Trigonal V5Mo4 from first principles

V5Mo4 was modelled from Nb5Mo4 (P-3m1; itself a constructed crystal) by replacing Nb by V.

Method
Structure relaxed by r2SCAN in a DFT program. Relaxed separately: the hybrid HSE06, PBEsol and the machine-learned potential PET-OMat-S.

Computing times, on virtual CPUs of a shared AMD EPYC server
Method | k-points | One run
r2SCAN | 8×8×4 | 42 s on 1 CPU
PBEsol | 8×8×4 | 23 s on 1 CPU
r2SCAN+SOC | 8×8×4 | 1.7 min on 1 CPU
HSE06 | 8×8×4 | 57 s on 6 CPUs
HISS | 8×8×4 | 87 s on 6 CPUs
PET-OMat-S | n/a | under 1 s on 1 CPU
One run is the wall time to compute the 9-atom cell from scratch, at fixed geometry with those k-points, plus any analysis of its bands, orbitals and charges, which differs between methods.

r2SCAN: This metal's shear constants change too much with the k-mesh or smearing to give. HSE06 tends to make a metal's bands too wide and its moments too large, so a GGA is often nearer to measurement. The density of states is a broadened average over interpolated bands, and can be 20% or more from the value at the Fermi level itself.

Structure
The crystal is trigonal (P-3m1). Its primitive cell in extended XYZ format, in Å:
9
Lattice="4.3151 0 0 -2.1576 3.737 0 0 0 7.9165" pbc="T T T"
V 0 0 0
V 0 2.491 1.764
V 2.158 1.246 6.153
V 0 2.491 4.428
V 2.158 1.246 3.489
Mo 0 0 2.66
Mo 0 0 5.257
Mo 0 2.491 7.034
Mo 2.158 1.246 0.883

Properties
Formation energy (eV/atom): r2SCAN gives −0.124, HSE06 gives −0.131, PBEsol gives −0.122, PET-OMat-S gives −0.109
Volume per atom (Å³): r2SCAN gives 14.18, HSE06 gives 13.95, PBEsol gives 13.89, PET-OMat-S gives 14.39
Bulk modulus (GPa): r2SCAN gives 228, PBEsol gives 235, PET-OMat-S gives 211
Density of states at E_F (states/eV per atom): r2SCAN gives 0.87, HSE06 gives 0.72, PBEsol gives 0.83
Shear modulus (GPa): PBEsol gives 64, PET-OMat-S gives 43
Debye temperature from elasticity (K): PBEsol gives 384, PET-OMat-S gives 318
Highest phonon at Γ (cm⁻¹): PBEsol gives 293, PET-OMat-S gives 279

It has no band gap in r2SCAN, and the states at the Fermi level are mainly V d and Mo d. It has none in HSE06 or HISS either.

Stability
At 0 K, PBEsol finds no imaginary vibration at the zone centre.